Relaxed structures from a DFT study of these cases:
- a Ga dangling bond (backed by two Sb and one O) with added H near the interface of Al2O3 on Ga-terminated GaSb(001)
- a Ga dangling bond (backed by two Sb and one O) near the interface of Al2O3 on Ga-terminated GaSb(001)

They can include metastable forms and reference structures, such as a clean host or a free molecule. Learned potentials proposed many of the starting structures, and made any amorphous part.

A periodic cell (Al62Ga48H3O104Sb40, charge +1), relaxed in HSE06:
257
Lattice="12.2634 0 0 0 12.2634 0 -0.6517 0.1208 28.6474" pbc="T T T"
Ga 0.949 3.012 0.001
O 9.103 8.481 0.019
Ga 5.941 2.768 0.344
Ga 2.767 6.55 0.314
Ga 0.246 8.505 0.349
Ga 7.277 9.13 0.376
Ga 8.489 6.602 0.481
H 7.17 7.54 1.077
Sb 10.734 1.852 1.383
Sb 4.569 7.968 1.648
Sb 4.23 1.358 1.737
Sb 1.362 10.563 1.743
Sb 7.437 4.472 1.803
Sb 7.973 11.12 1.793
Sb 1.625 4.704 1.87
Sb 10.666 7.376 1.913
Ga 11.915 12.198 3.007
Ga 9.179 3.058 3.217
Ga 5.811 6.163 3.175
Ga 5.987 12.142 3.19
Ga 2.988 9.169 3.332
Ga 9.144 9.199 3.272
Ga 3.011 3.018 3.382
Ga 12.172 5.97 3.475
Sb 1.245 1.471 4.662
Sb 7.564 1.482 4.689
Sb 7.509 7.615 4.729
Sb 1.47 7.621 4.849
Sb 10.628 10.726 4.822
Sb 10.587 4.495 4.938
Sb 4.498 4.611 4.862
Sb 4.492 10.707 4.859
Ga 6.159 3.094 6.226
Ga 2.801 12.209 6.205
Ga 9.033 6.137 6.331
Ga -0.068 9.193 6.303
Ga 9.07 12.268 6.305
Ga -0.135 2.953 6.413
Ga 2.947 6.093 6.405
Ga 6.012 9.112 6.361
Sb 4.261 1.754 7.554
Sb 10.659 7.653 7.805
Sb 7.621 10.654 7.85
Sb 10.576 1.455 7.948
Sb 1.391 4.571 7.909
Sb 7.561 4.558 7.896
Sb 4.484 7.586 7.945
Sb 1.41 10.694 7.891
H 5.174 0.601 8.507
Ga 2.938 3.081 9.45
Ga -0.136 6.144 9.406
Ga 2.89 9.106 9.419
Ga 9.199 9.161 9.375
Ga -0.117 12.201 9.446
Ga 9.085 3.057 9.454
Ga 5.996 6.008 9.455
Ga 6.296 12.003 9.671
Sb 7.662 7.558 10.788
Sb 1.436 1.502 10.923
Sb 4.407 10.682 10.889
Sb 10.627 4.615 10.95
Sb 10.66 10.676 11.02
Sb 7.543 1.591 11.08
Sb 4.505 4.468 11.065
Sb 1.363 7.607 11.061
Ga 6.104 9.121 12.139
Ga -0.044 3.116 12.425
Ga 2.915 5.999 12.544
Ga 9.08 6.113 12.498
Ga 2.967 12.264 12.467
Ga 9.15 12.286 12.492
Ga -0.139 9.168 12.678
Ga 5.95 2.97 12.806
Sb 4.715 7.566 13.673
Sb 7.465 10.672 13.72
Sb 10.695 1.617 13.957
Sb 7.645 4.63 14.149
Sb 1.474 10.794 14.087
Sb 1.402 4.481 14.176
Sb 10.428 7.677 14.206
Sb 4.31 1.357 14.268
Ga 3.442 9.308 15.094
Ga 5.731 11.666 15.423
Ga 0.096 0.344 15.531
Ga 11.859 5.914 15.549
Ga 8.483 9.064 15.507
Ga 9.5 3.341 15.594
Ga 6.295 6.444 15.591
Ga 2.436 2.539 15.857
O 2.41 7.911 16.028
O 4.846 10.106 16.102
O 6.952 8.179 16.245
O 5.997 2.92 16.329
O 10.791 4.579 16.338
O 4.462 5.637 16.32
O -0.33 9.442 16.375
O 7.001 0.08 16.628
O 1.181 1.383 16.582
Al 0.897 8.351 16.847
O 9.061 10.277 16.906
O 8.78 2.334 16.976
H 3.194 3.269 16.977
Al 3.42 6.826 17.035
Al 7.081 1.801 17.105
Al 5.419 4.328 17.117
O 11.354 12.169 17.078
O 0.356 6.703 17.174
Al 10.818 10.496 17.167
O 6.724 5.534 17.321
Al 5.804 8.987 17.412
O 11.275 2.471 17.872
Al 11.503 4.168 17.913
O 4.264 8.185 17.855
Al 7.875 11.232 17.938
O 6.227 10.53 18.255
Al 0.115 1.015 18.375
O 1.599 8.955 18.38
Al 9.742 1.729 18.487
O 0.946 4.288 18.486
O 9.088 6.904 18.515
O 4.595 3.856 18.647
O 2.746 6.207 18.576
Al 7.472 6.423 18.624
O 8.543 0.363 18.743
O 6.441 1.856 18.754
O 1.139 11.75 18.824
O 4.078 0.483 18.902
Al 0.801 6.072 18.865
O 6.57 7.953 18.883
O 11.149 10.138 18.873
O 11.237 5.459 19.076
Al 3.201 8.74 19.138
Al 4.781 2.12 19.188
Al 0.612 10.167 19.199
O 1.53 1.764 19.402
Al 5.162 11.322 19.485
Al 3.696 5.051 19.573
O 8.359 10.103 19.643
Al 2.479 0.25 19.694
O 8.844 2.711 19.692
O 3.59 10.38 19.671
O 11.008 1.066 19.758
Al 10.195 6.648 19.768
Al 1.17 3.357 19.975
Al 7.627 1.307 20.105
O 7.41 5.418 20.128
Al 9.992 9.905 20.139
Al 7.047 9.02 20.169
O 0.771 7 20.329
O 2.609 4.185 20.645
O 10.178 8.25 20.595
O 6.117 0.189 20.668
O 4.753 5.952 20.677
O 5.789 10.064 20.77
O 4.195 2.199 20.855
O 3.268 8.274 20.908
O 0.832 9.742 20.851
Al 8.057 3.888 20.96
O -0.06 3.564 21.201
Al 10.307 1.823 21.255
O 6.898 2.598 21.258
O 8.858 0.707 21.448
O 2.652 11.813 21.395
Al 6.464 6.141 21.544
O 10.389 6.078 21.558
Al 3.35 10.123 21.58
O 7.163 7.897 21.657
Al 1.326 7.989 21.655
O 10.523 10.613 21.727
O 9.57 3.464 21.851
Al 3.84 6.871 21.889
Al 5.529 1.839 21.953
Al 10.942 4.5 21.988
Al 3.062 3.126 22.059
Al 6.19 11.286 22.067
O 1.78 1.874 22.22
Al 10.526 7.7 22.212
Al -0.055 10.195 22.299
O 7.314 4.889 22.478
Al 9.219 11.625 22.462
O 7.791 10.53 22.569
O 11.378 1.595 22.71
O 2.301 6.655 22.696
O -0.21 8.401 22.698
Al 1.984 0.289 22.836
O 2.171 9.361 22.831
O 4.651 10.633 22.843
O 5.189 6.568 22.994
O 6.151 0.621 23.119
Al 0.456 2.866 23.062
Al 7.701 8.813 23.128
O 4.51 2.838 23.161
O 1.98 3.97 23.277
O 0.515 11.585 23.288
O 9.295 8.006 23.459
O 11.621 4.297 23.574
O 9.88 12.146 23.97
O 3.291 0.476 24.077
Al 7.81 4.42 24.055
Al 2.084 5.513 24.095
Al 11.604 0.489 24.16
Al 4.245 11.268 24.419
Al 1.942 9.123 24.54
Al 6.945 1.282 24.578
Al 4.003 2.041 24.63
O 8.06 2.723 24.601
O 9.178 5.333 24.625
Al 5.094 5.904 24.613
O 6.921 9.025 24.678
O 0.528 1.81 24.752
Al 9.499 7.008 24.959
O 6.455 4.916 25.145
O 3.582 5.152 25.056
Al 11.359 4.974 25.183
O 2.997 10.335 25.192
O 7.637 12.108 25.206
O 0.822 5.609 25.308
O 2.323 7.585 25.309
O 0.399 9.129 25.416
O 5.457 1.621 25.534
O 11.089 6.782 25.576
Al 9.419 12.015 25.728
O 5.155 7.235 25.76
Al 7.021 10.479 25.812
O 5.364 11.302 25.792
O 11.299 11.826 25.813
O 3.013 2.656 25.897
Al 0.526 7.3 26.036
Al 9.188 2.965 26.102
O 10.746 3.703 26.21
O 8.628 7.835 26.17
Al 1.306 2.331 26.259
Al 6.782 7.812 26.296
Al -0.134 10.451 26.497
O 8.766 10.528 26.469
Al 3.594 7.493 26.57
O 9.205 1.281 26.696
Al 3.188 4.373 26.728
Al 5.176 0.474 26.912
Al 6.567 4.657 26.954
Al 3.026 10.489 26.965
O 7.896 3.492 27.249
O 1.424 3.851 27.244
O 6.442 9.319 27.158
Al 9.297 9.09 27.257
O 1.346 10.958 27.303
O 4.937 3.998 27.438
O 6.982 6.323 27.437
O 3.116 6.042 27.494
O 3.485 8.937 27.48
O 11.009 9.465 27.509
O 3.634 12.09 27.536
O 0.864 1.479 27.792
O 0.686 7.466 27.88
O 6.237 1.294 28.103
Ga 8.105 1.691 28.232
Ga 1.867 12.372 28.621
